Relaxed structures from a DFT study of these cases:
- W on Ga's site near the interface of amorphous Al2O3 on amorphous InGaZnO4
- W on Ga's site with added H near the interface of amorphous Al2O3 on amorphous InGaZnO4

They can include metastable forms and reference structures, such as a clean host or a free molecule. Learned potentials proposed many of the starting structures, and made any amorphous part.

A periodic cell (Al52Ga19HIn20O158WZn20, charge +4), relaxed in r2SCAN:
271
Lattice="11 0 0 0 11 0 0 0 25.6374" pbc="T T T"
O 7.566 9.489 0.235
Ga 8.312 3.733 0.301
O 0.288 9.93 0.251
In 2.593 3.932 0.527
O 5.701 7.176 0.632
Zn 6.972 0.271 0.702
Zn 3.583 0.524 0.701
Ga 5.717 5.292 1.037
In 9.416 9.106 1.012
O 9.008 5.297 1.084
In 10.973 6.149 1.149
In 3.592 7.494 1.065
O 5.885 3.241 1.175
O 1.419 7.725 1.151
O 3.869 5.359 1.384
O 9.104 2.629 1.59
Zn 10.99 2.916 1.643
O 3.201 2.178 1.728
O 3.305 9.891 1.726
O 0.468 0.996 1.77
Zn 1.444 9.636 1.846
O 0.97 4.471 2.172
O 5.793 0.299 2.371
O 8.78 10.65 2.411
O 9.642 7.561 2.486
Ga 5.682 2.128 2.552
O 6.422 5.567 2.825
Zn 8.49 5.81 2.91
Ga 10.349 0.342 3.046
O 4.309 7.721 3.057
Ga 2.832 1.998 3.495
Zn 8.8 2.893 3.453
O 0.354 9.748 3.486
In 4.234 9.89 3.584
O 0.989 6.698 3.729
O 7.1 2.131 3.793
Zn 4.936 4.743 3.841
Ga 10.682 7.99 3.945
O 4.572 2.717 3.968
Ga 1.306 4.86 3.969
In 7.345 10.948 4.04
Zn 2.833 7.114 4.12
In 6.129 7.372 4.118
O 9.438 4.508 4.224
O 1.619 3.005 4.367
O 2.938 0.449 4.515
O 10.07 1.488 4.476
O 6.027 9.415 4.466
O 3.199 5.212 4.569
O 8.036 6.907 4.853
Zn 1.499 10.089 5.041
O 2.902 8.785 5.091
Ga 5.841 2.48 5.428
O 6.291 4.281 5.412
O 8.689 10.039 5.406
Zn 0.124 2.938 5.636
O 10.678 8.18 5.761
O 6.642 0.941 5.933
O 0.827 4.864 5.909
In 8.35 5.031 5.878
O 5.305 6.933 5.999
In 9.744 0.503 6.369
In 2.788 4.099 6.382
In 8.652 8.225 6.488
Zn 2.933 0.899 6.619
O 4.323 2.56 6.74
Zn 0.322 6.537 6.658
O 0.737 10.723 6.707
In 3.824 8.076 6.83
Zn 5.721 5.319 6.988
O 1.681 2.439 7.133
O 9.859 2.576 7.134
O 4.211 10.349 7.129
O 9.422 6.313 7.265
In 6.427 10.723 7.542
O 1.714 7.614 7.591
O 3.894 5.31 7.709
O 7.437 4.486 7.797
O 7.118 8.764 7.81
Ga 0.777 9.235 7.81
O 8.493 0.425 8.065
In 8.155 2.597 8.494
Ga 4.46 2.309 8.6
O 10.106 9.037 8.647
O 6.199 1.761 8.701
In 0.375 2.796 8.744
Zn 8.734 5.564 8.902
O 4.229 8.196 8.888
Ga 3.835 10.093 8.958
O 3.382 0.941 9.178
O 1.948 9.643 9.242
Ga 4.242 5.378 9.484
Zn 2.128 7.653 9.644
In 6.276 8.097 9.606
O 9.652 3.954 9.696
O 5.644 10.257 9.748
In 9.569 10.867 9.777
O 0.211 1.065 9.868
O 5.928 6.015 9.852
O 4.274 3.554 9.973
O 1.536 4.009 10.007
O 8.289 7.037 10.197
Ga 9.884 7.984 10.237
O 0.319 6.891 10.311
Zn 1.923 0.281 10.45
Zn 6.356 1.002 10.497
O 8.241 1.436 10.459
O 3.161 6.344 10.611
Ga 2.816 3.295 11.133
In 0.136 5.049 11.188
Zn 7.141 5.555 11.263
O 9.814 9.48 11.352
O 2.953 9.879 11.659
O 2.374 1.675 11.806
Zn 4.761 10.309 11.782
In 9.09 2.522 11.917
O 5.934 8.748 11.906
O 5.491 1.013 12.186
O 8.095 4.376 12.335
Ga 3.807 6.203 12.291
O 10.876 3.339 12.356
O 3.215 4.471 12.536
O 5.726 6.217 12.69
O 10.248 0.812 12.868
Ga 1.041 1.432 13.016
Ga 10.563 9.873 13.041
O 0.387 5.567 13.311
O 0.719 8.357 13.252
Ga 2.439 9.175 13.252
O 3.635 7.61 13.405
O 7.98 7.616 13.364
W 6.293 7.825 13.439
Ga 6.052 1.789 13.694
O 7.907 2.044 13.767
O 1.317 10.743 13.894
O 5.888 3.594 13.95
Al 7.699 4.043 14.048
Al 0.05 4.014 14.105
Zn 4.035 4 14.145
H 7.597 9.89 14.191
O 1.147 2.624 14.335
Al 0.566 6.956 14.319
O 6.612 9.874 14.284
O 9.404 9.881 14.498
O 9.395 3.855 14.832
In 9.348 0.994 14.955
O 7.34 5.527 15.047
O 3.083 9.269 15.057
Al 3.581 7.521 15.335
O 5.654 7.586 15.255
O 5.373 1.3 15.399
O 4.09 5.681 15.374
O 1.922 6.716 15.394
O 10.169 7.157 15.355
Al 1.885 10.406 15.689
O 3.168 3.393 15.81
Al 6.242 10.81 15.822
Al 8.661 6.399 15.94
Al 9.811 8.856 15.896
O 0.684 4.303 15.979
Al 5.756 5.666 15.961
Al 1.381 2.512 16.111
Al 2.377 5.098 16.086
O 7.878 0.223 16.325
O 2.226 0.992 16.282
O 10.55 1.916 16.396
O 8.232 8.127 16.374
O 0.373 9.626 16.361
Al 4.651 2.63 16.494
Al 9.759 3.566 16.685
O 5.741 4.026 16.796
O 5.511 9.626 16.846
Al 6.601 8.187 17.04
O 8.068 2.757 17.218
O 8.883 5.129 17.16
O 3.803 7.634 17.247
O 6.548 6.378 17.432
O 2.665 10.12 17.639
Al 7.282 4.272 17.661
O 2.454 5.232 17.827
Al 7.895 1.128 17.866
Al 4.121 9.251 17.874
O 4.253 1.85 17.968
O 1.527 2.599 18.035
Al 0.897 9.56 18.113
Al 2.583 0.996 18.178
Al 2.69 6.859 18.416
O 10.298 3.501 18.486
O 6.447 0.5 18.639
O 1.327 7.92 18.553
Al 1.153 4.305 18.708
O 10.184 9.094 18.685
O 0.874 0.224 18.82
O 9.34 0.831 18.805
Al 10.889 1.805 18.756
O 6.823 8.482 18.775
O 0.103 5.725 18.927
Al 7.212 6.75 19.219
Al 9.456 5.02 19.296
Al 10.669 7.424 19.34
O 7.486 4.695 19.353
O 8.94 6.788 19.385
Al 5.075 1.452 19.535
O 4.546 9.284 19.623
Al 9.466 10.313 19.733
Al 6.374 9.93 19.846
O 3.294 0.813 19.92
O 3.465 6.712 19.978
O 1.913 4.233 20.365
O 5.943 6.341 20.374
O 0.487 1.93 20.476
O 5.98 2.755 20.463
O 7.972 10.23 20.562
Al 1.005 0.196 20.755
Al 6.14 4.576 20.829
Al 4.863 7.726 20.782
O 2.029 9.712 20.834
O 5.542 0.299 20.898
O 9.804 4.653 20.992
Al 3.736 10.377 21.007
Al 2.97 5.46 21.118
O 0.101 7.443 21.054
O 10.448 10.421 21.133
Al 1.341 2.996 21.527
O 6.23 8.747 21.455
O 4.393 4.545 21.662
Al 6.609 1.621 21.847
Al 1.647 8.165 21.804
Al 0.082 5.758 21.878
O 3.635 8.309 22.004
O 1.86 6.297 22.196
Al 7.597 9.607 22.179
O 8.269 2.325 22.266
O 7.194 4.84 22.31
Al 8.866 4.172 22.426
O 2.727 2.445 22.527
O 1.038 0.475 22.557
O 0.515 4.005 22.673
O 3.873 10.914 22.794
Al 10.625 10.258 22.911
O 6.985 0.094 23.029
Al 4.162 3.36 22.957
O 9.078 9.081 23.015
O 5.62 2.378 23.147
O 9.791 5.916 23.127
Al 2.499 0.854 23.346
O 0.785 8.872 23.295
O 5.031 6.457 23.551
Al 4.159 7.933 23.637
Al 6.585 5.773 23.7
Al 9.294 7.456 23.773
Al 5.356 10.836 23.776
Al 8.729 1.717 23.885
O 10.031 0.543 24.216
O 9.352 3.522 24.21
O 7.589 7.173 24.194
O 5.376 9.127 24.258
Al 0.133 3.954 24.356
O 4.081 3.478 24.722
O 2.853 8.075 24.784
O 2.178 0.541 25.007
Al 5.737 2.64 25.03
Al 1.063 8.407 25.024
O 6.711 4.612 25.082
O 7.521 1.958 25.186
O 1.038 5.17 25.226
O 10.294 7.668 25.232
Al 6.571 8.227 25.204
O 5.219 0.814 25.265
O 0.642 2.6 25.372
Al 0.475 0.764 25.526

A periodic cell (Al52Ga19HIn20O158WZn20, charge +3, net moment 1 μB), relaxed in r2SCAN:
271
Lattice="11 0 0 0 11 0 0 0 25.6374" pbc="T T T"
O 7.572 9.492 0.211
O 0.277 9.919 0.225
Ga 8.3 3.738 0.3
In 2.578 3.928 0.528
O 5.687 7.175 0.603
Zn 6.973 0.267 0.711
Zn 3.566 0.531 0.691
Ga 5.698 5.293 1.037
In 9.412 9.098 1.016
O 8.993 5.309 1.064
In 3.577 7.506 1.064
O 1.404 7.725 1.128
O 5.862 3.238 1.167
In 10.969 6.139 1.152
O 3.849 5.372 1.341
O 9.087 2.64 1.59
Zn 10.981 2.895 1.641
O 0.433 0.972 1.748
O 3.155 2.175 1.716
O 3.297 9.888 1.706
Zn 1.432 9.638 1.835
O 0.962 4.455 2.157
O 5.797 0.305 2.358
O 8.771 10.642 2.402
O 9.64 7.551 2.477
Ga 5.709 2.133 2.559
O 6.411 5.564 2.813
Zn 8.482 5.8 2.908
O 4.302 7.72 3.045
Ga 10.341 0.325 3.058
Ga 2.832 2.002 3.498
Zn 8.824 2.888 3.475
O 0.352 9.735 3.479
In 4.213 9.888 3.582
O 0.997 6.686 3.687
O 7.116 2.132 3.797
Zn 4.959 4.74 3.889
Ga 10.688 7.969 3.94
O 4.577 2.707 3.958
Ga 1.289 4.848 3.967
In 7.345 10.947 4.049
Zn 2.843 7.093 4.13
In 6.13 7.376 4.112
O 9.447 4.529 4.205
O 1.594 2.995 4.353
O 6.019 9.416 4.444
O 2.92 0.443 4.503
O 10.07 1.482 4.478
O 3.195 5.193 4.559
O 8.032 6.899 4.858
O 2.893 8.775 5.08
Zn 1.481 10.069 5.059
Ga 5.833 2.478 5.443
O 6.3 4.274 5.419
O 8.698 10.039 5.405
Zn 0.16 2.923 5.684
O 10.682 8.164 5.749
O 6.625 0.927 5.925
O 0.833 4.881 5.907
In 8.388 5.029 5.896
O 5.268 6.921 5.966
In 9.745 0.505 6.386
In 2.792 4.136 6.413
In 8.657 8.219 6.487
Zn 2.917 0.909 6.621
O 4.307 2.571 6.731
Zn 0.332 6.547 6.698
O 0.743 10.723 6.728
In 3.827 8.096 6.833
Zn 5.748 5.345 6.991
O 4.193 10.362 7.119
O 1.677 2.463 7.157
O 9.869 2.592 7.159
O 9.438 6.321 7.303
O 1.719 7.633 7.621
In 6.434 10.732 7.557
O 3.925 5.322 7.733
O 7.449 4.516 7.804
O 7.114 8.76 7.799
Ga 0.792 9.257 7.867
O 8.498 0.429 8.084
In 8.15 2.612 8.494
Ga 4.449 2.334 8.598
O 6.192 1.791 8.678
O 10.13 9.057 8.717
In 0.377 2.8 8.795
Zn 8.715 5.584 8.949
O 4.239 8.22 8.887
Ga 3.838 10.123 8.952
O 3.364 0.972 9.176
O 1.967 9.668 9.282
Ga 4.306 5.399 9.505
In 6.291 8.118 9.615
Zn 2.188 7.668 9.676
O 5.637 10.306 9.72
O 9.64 3.954 9.787
In 9.567 10.879 9.823
O 5.987 6.028 9.886
O 0.205 1.095 9.98
O 4.289 3.57 9.987
O 1.532 4.04 10.049
O 8.344 7.065 10.258
Ga 9.937 8.009 10.312
O 0.391 6.939 10.403
Zn 1.951 0.302 10.493
Zn 6.335 1.043 10.481
O 8.224 1.436 10.479
O 3.245 6.375 10.644
Ga 2.838 3.337 11.151
In 0.158 5.09 11.253
Zn 7.177 5.71 11.389
O 9.88 9.509 11.441
O 2.982 9.886 11.685
O 2.379 1.72 11.839
In 9.08 2.635 11.836
O 5.986 8.739 11.79
Zn 4.799 10.313 11.775
O 5.432 1.069 12.152
Ga 3.954 6.238 12.306
O 10.902 3.324 12.404
O 8.157 4.462 12.387
O 3.222 4.533 12.548
O 5.798 6.344 12.786
O 10.188 0.814 12.99
Ga 0.977 1.517 12.979
Ga 10.666 9.901 13.103
O 0.748 8.354 13.348
Ga 2.485 9.14 13.256
O 0.274 5.596 13.421
O 3.675 7.631 13.437
O 8.017 7.824 13.485
W 6.321 8.086 13.482
Ga 6 1.851 13.649
O 7.851 2.095 13.706
O 5.873 3.659 13.945
O 1.328 10.777 13.851
Al 7.705 4.046 14.055
Al 0.042 4.009 14.161
Zn 4.009 4.028 14.153
O 6.239 9.845 14.196
O 1.138 2.618 14.377
Al 0.542 6.98 14.44
H 8.677 9.399 14.388
O 9.519 9.788 14.694
O 9.399 3.727 14.879
In 9.285 1.133 14.95
O 7.424 5.512 15.078
O 3.105 9.287 15.076
O 5.687 7.543 15.324
O 5.333 1.337 15.357
O 4.093 5.68 15.394
O 1.948 6.727 15.441
Al 3.619 7.527 15.35
O 10.236 7.179 15.607
Al 1.912 10.459 15.6
Al 6.157 10.796 15.7
O 3.161 3.402 15.827
Al 5.792 5.677 15.898
O 0.684 4.299 16.029
Al 8.662 6.431 16.017
Al 1.403 2.51 16.135
Al 2.397 5.105 16.11
O 7.802 0.255 16.222
O 2.267 0.994 16.292
Al 9.903 8.836 16.349
O 8.213 8.158 16.414
O 0.501 9.662 16.361
O 10.569 1.886 16.469
Al 4.658 2.643 16.48
Al 9.771 3.553 16.724
O 5.751 4.029 16.761
O 5.529 9.656 16.845
Al 6.555 8.163 17.003
O 8.064 2.756 17.233
O 8.909 5.114 17.197
O 3.829 7.649 17.28
O 6.593 6.332 17.426
Al 7.272 4.292 17.646
O 2.754 10.162 17.718
Al 7.859 1.105 17.809
O 2.47 5.232 17.853
Al 4.181 9.261 17.897
O 4.285 1.875 17.97
O 1.55 2.587 18.046
Al 1.045 9.583 18.08
Al 2.631 1.012 18.182
Al 2.711 6.863 18.426
O 10.133 9.058 18.401
O 10.308 3.482 18.508
O 6.453 0.483 18.646
O 1.335 7.93 18.556
O 9.325 0.773 18.722
Al 10.879 1.772 18.697
Al 1.151 4.292 18.7
O 0.868 0.201 18.807
O 6.77 8.454 18.755
O 0.098 5.716 18.881
Al 7.202 6.738 19.203
Al 9.444 5.018 19.265
Al 10.683 7.395 19.286
O 7.486 4.697 19.351
O 8.941 6.809 19.354
Al 5.099 1.455 19.533
Al 9.469 10.257 19.628
O 4.557 9.283 19.653
Al 6.376 9.915 19.837
O 3.314 0.836 19.927
O 3.457 6.71 19.998
O 0.459 1.903 20.447
O 1.884 4.228 20.367
O 5.937 6.333 20.371
O 5.991 2.756 20.46
O 8.001 10.161 20.512
Al 0.997 0.176 20.716
Al 6.139 4.572 20.828
Al 4.865 7.718 20.804
O 2.047 9.71 20.805
O 5.565 0.298 20.897
O 9.792 4.671 20.967
O 0.112 7.447 20.997
O 10.468 10.322 21.032
Al 3.745 10.388 20.997
Al 2.957 5.445 21.121
Al 1.301 2.976 21.508
O 6.235 8.739 21.459
O 4.378 4.521 21.653
Al 6.612 1.625 21.843
Al 1.657 8.161 21.783
Al 0.068 5.761 21.854
O 3.623 8.305 22.007
O 1.837 6.288 22.185
Al 7.604 9.601 22.156
O 8.271 2.325 22.252
O 7.19 4.835 22.306
Al 8.87 4.179 22.415
O 1.01 0.446 22.513
O 2.69 2.431 22.513
O 0.471 3.986 22.655
O 3.866 10.918 22.779
Al 4.139 3.332 22.946
Al 10.612 10.229 22.858
O 6.994 0.088 23.01
O 9.082 9.07 22.983
O 5.606 2.362 23.136
O 9.778 5.926 23.096
Al 2.468 0.834 23.322
O 0.778 8.856 23.265
O 5.027 6.46 23.502
Al 4.155 7.933 23.637
Al 6.574 5.769 23.694
Al 9.283 7.452 23.767
Al 5.355 10.842 23.763
Al 8.723 1.716 23.876
O 10.019 0.529 24.172
O 9.335 3.528 24.2
O 7.578 7.174 24.179
O 5.372 9.132 24.244
Al 0.119 3.938 24.349
O 4.061 3.461 24.707
O 2.843 8.074 24.77
O 2.158 0.528 24.982
Al 5.723 2.635 25.029
Al 1.05 8.399 25.007
O 6.691 4.609 25.072
O 7.511 1.956 25.175
O 1.022 5.157 25.211
O 10.285 7.662 25.216
Al 6.567 8.234 25.194
O 5.208 0.81 25.253
O 0.612 2.578 25.354
Al 0.453 0.747 25.51

A periodic cell (Al52Ga19HIn20O158WZn20, charge +3, net moment 1 μB), relaxed in r2SCAN:
271
Lattice="11 0 0 0 11 0 0 0 25.6374" pbc="T T T"
O 7.563 9.498 0.22
Ga 8.315 3.757 0.301
O 0.278 9.937 0.252
In 2.584 3.948 0.517
Zn 6.996 0.278 0.738
Zn 3.573 0.54 0.703
O 5.693 7.195 0.666
In 9.401 9.113 1.023
Ga 5.7 5.306 1.062
O 8.982 5.334 1.077
In 3.577 7.509 1.103
O 5.853 3.251 1.17
In 10.951 6.16 1.16
O 1.398 7.739 1.171
O 3.849 5.376 1.38
O 9.098 2.67 1.607
Zn 10.994 2.925 1.644
O 3.114 2.188 1.698
O 3.289 9.896 1.722
O 0.422 0.997 1.756
Zn 1.421 9.659 1.862
O 0.933 4.503 2.181
O 5.784 0.309 2.396
O 8.713 10.676 2.393
O 9.581 7.579 2.515
Ga 5.699 2.146 2.553
O 6.379 5.592 2.86
Zn 8.417 5.846 2.898
Ga 10.287 0.364 3.03
O 4.251 7.731 3.111
Ga 2.801 2.037 3.48
Zn 8.793 2.937 3.475
O 0.295 9.769 3.479
In 4.177 9.92 3.601
O 0.947 6.732 3.744
O 7.085 2.179 3.805
O 4.545 2.744 3.9
Zn 4.901 4.757 3.891
Ga 1.265 4.895 3.981
Ga 10.636 8.017 3.962
In 7.29 10.956 4.073
O 9.348 4.597 4.228
Zn 2.78 7.144 4.207
O 1.571 3.039 4.345
In 5.995 7.362 4.266
O 2.862 0.472 4.471
O 10.031 1.509 4.453
O 5.942 9.432 4.543
O 3.144 5.23 4.583
O 7.894 6.956 4.967
Zn 1.423 10.155 5.043
O 2.828 8.848 5.106
Ga 5.777 2.519 5.423
O 8.681 10.061 5.389
O 6.139 4.345 5.497
Zn 0.099 2.944 5.629
O 10.614 8.196 5.776
O 6.639 0.993 5.928
O 0.807 4.915 5.938
In 8.248 5.051 5.9
O 5.024 6.856 6.111
In 9.662 0.556 6.381
In 2.766 4.107 6.386
In 8.599 8.273 6.53
Zn 2.836 0.961 6.65
O 4.197 2.448 6.552
Zn 0.235 6.567 6.685
O 0.661 10.759 6.724
In 3.776 8.268 6.88
O 9.755 2.609 7.043
O 1.54 2.499 7.103
O 4.14 10.406 7.154
Zn 5.642 5.37 7.265
O 9.351 6.361 7.329
O 1.66 7.706 7.601
In 6.309 10.88 7.597
O 7.45 4.429 7.748
O 7.019 8.902 7.775
Ga 0.688 9.304 7.86
O 8.402 0.432 8.097
O 3.969 4.526 8.129
Ga 4.351 2.645 8.493
In 8.078 2.567 8.459
O 6.057 1.895 8.609
In 0.244 2.985 8.694
O 10.048 9.048 8.723
Zn 8.597 5.532 8.937
O 3.241 1.169 8.996
O 4.109 8.355 9
Ga 3.75 10.279 8.997
O 5.88 6.104 9.148
O 1.87 9.8 9.292
In 6.246 8.116 9.501
O 9.471 3.841 9.618
Zn 2.109 7.656 9.562
O 10.854 1.227 9.78
O 5.496 10.482 9.783
In 9.318 10.868 9.898
Zn 1.611 0.594 10.017
O 1.657 3.81 10.002
Ga 4.523 5.202 10.01
O 8.251 7.028 10.215
Ga 9.91 7.904 10.269
O 4.532 3.322 10.366
O 0.397 6.88 10.377
Zn 6.074 1.415 10.527
O 8.041 1.494 10.552
O 3.068 6.335 10.651
Ga 2.895 2.986 11.194
O 9.688 9.404 11.381
In 1.094 5.211 11.492
In 9.221 2.821 11.582
Zn 7.332 5.923 11.626
O 2.292 1.322 11.693
Ga 4.17 7.407 11.699
O 5.797 8.547 11.678
Zn 4.818 10.309 11.702
O 5.347 5.813 11.764
O 3.225 9.141 11.757
O 5.325 1.026 12.265
O 0.037 3.318 12.329
O 8.183 4.438 12.401
O 2.789 4.239 12.541
O 10.215 0.744 12.825
Ga 0.955 1.458 12.935
Ga 10.427 9.859 13.042
O 7.702 7.358 13.181
Zn 4.434 4.777 13.339
O 0.658 8.373 13.292
Ga 2.299 9.304 13.296
O 0.31 5.583 13.413
O 4.387 7.513 13.562
W 6.235 8.133 13.641
Ga 6.002 1.878 13.704
O 7.852 2.07 13.788
O 5.903 3.7 13.927
O 1.394 10.783 13.913
Al 0.069 3.964 14.12
Al 7.764 3.979 14.066
O 0.956 2.445 14.413
Al 0.572 6.968 14.399
O 6.768 9.931 14.392
H 7.807 9.917 14.396
O 9.359 9.896 14.559
In 9.393 1.157 14.925
O 9.437 3.716 14.881
O 3.098 9.179 14.989
O 7.45 5.477 15.107
O 4.202 5.661 15.335
O 2.05 6.695 15.277
O 5.397 1.342 15.408
O 10.203 7.195 15.448
Al 3.712 7.472 15.381
O 5.812 7.594 15.499
Al 1.968 10.401 15.72
O 3.125 3.376 15.806
O 0.711 4.304 15.949
Al 6.304 10.926 15.94
Al 2.489 5.037 15.988
Al 5.846 5.645 15.97
Al 8.69 6.423 16.038
Al 9.84 8.905 15.979
Al 1.464 2.522 16.119
O 2.284 0.985 16.302
O 7.962 0.303 16.354
Al 4.63 2.707 16.422
O 8.275 8.164 16.443
O 0.435 9.636 16.351
O 10.587 1.89 16.555
Al 9.829 3.573 16.733
O 5.782 4.034 16.82
O 5.551 9.688 16.889
Al 6.627 8.189 17.072
O 8.983 5.144 17.224
O 8.125 2.813 17.294
O 3.852 7.641 17.266
O 6.674 6.326 17.486
O 2.713 10.101 17.599
Al 7.316 4.325 17.694
O 2.473 5.257 17.755
Al 7.971 1.181 17.902
O 4.32 1.878 17.924
Al 4.168 9.259 17.898
O 1.597 2.608 18.049
Al 0.944 9.577 18.103
Al 2.652 1.034 18.161
Al 2.71 6.854 18.401
O 10.386 3.533 18.524
O 6.511 0.518 18.638
O 1.37 7.947 18.562
Al 10.946 1.803 18.692
Al 1.206 4.319 18.684
O 10.214 9.112 18.651
O 0.936 0.221 18.819
O 6.819 8.47 18.808
O 9.386 0.848 18.861
O 0.173 5.756 18.96
Al 9.517 5.042 19.292
Al 7.258 6.744 19.258
Al 10.715 7.448 19.348
O 7.533 4.717 19.402
O 8.989 6.815 19.404
Al 5.131 1.486 19.493
O 4.566 9.304 19.647
Al 9.495 10.313 19.734
O 3.365 0.84 19.881
Al 6.402 9.942 19.857
O 3.492 6.714 19.965
O 1.957 4.237 20.351
O 5.971 6.359 20.408
O 0.522 1.926 20.459
O 6.006 2.776 20.465
O 8.004 10.21 20.57
Al 1.016 0.204 20.754
Al 6.171 4.59 20.84
Al 4.876 7.74 20.794
O 5.581 0.327 20.887
O 2.083 9.748 20.859
O 9.829 4.679 21.001
Al 3.778 10.441 20.99
Al 2.993 5.471 21.113
O 0.134 7.48 21.064
O 10.482 10.391 21.131
Al 1.358 3.007 21.505
O 6.232 8.771 21.48
O 4.416 4.562 21.673
Al 6.619 1.638 21.848
Al 1.683 8.183 21.817
Al 0.1 5.78 21.878
O 3.639 8.265 22.027
O 1.873 6.294 22.192
Al 7.611 9.616 22.193
O 8.281 2.333 22.268
O 7.214 4.848 22.331
Al 8.886 4.181 22.423
O 2.741 2.443 22.511
O 1.038 0.483 22.562
O 0.532 4.005 22.668
O 3.896 10.931 22.788
Al 10.64 10.258 22.914
O 6.996 0.104 23.039
Al 4.17 3.365 22.953
O 9.091 9.086 23.026
O 9.815 5.933 23.135
O 5.631 2.389 23.152
Al 2.505 0.858 23.34
O 0.804 8.879 23.309
O 5.04 6.45 23.604
Al 6.596 5.772 23.72
Al 4.158 7.919 23.664
Al 9.298 7.462 23.786
Al 5.368 10.837 23.791
Al 8.728 1.725 23.89
O 10.03 0.549 24.213
O 9.355 3.536 24.209
O 7.594 7.179 24.208
Al 0.138 3.962 24.349
O 5.369 9.129 24.27
O 4.076 3.479 24.716
O 2.85 8.07 24.809
O 2.174 0.539 24.999
Al 5.734 2.646 25.037
Al 1.063 8.414 25.041
O 6.713 4.622 25.103
O 7.525 1.969 25.197
O 1.027 5.182 25.231
O 10.29 7.678 25.247
Al 6.562 8.227 25.216
O 5.223 0.818 25.277
O 0.637 2.607 25.367
Al 0.469 0.771 25.519
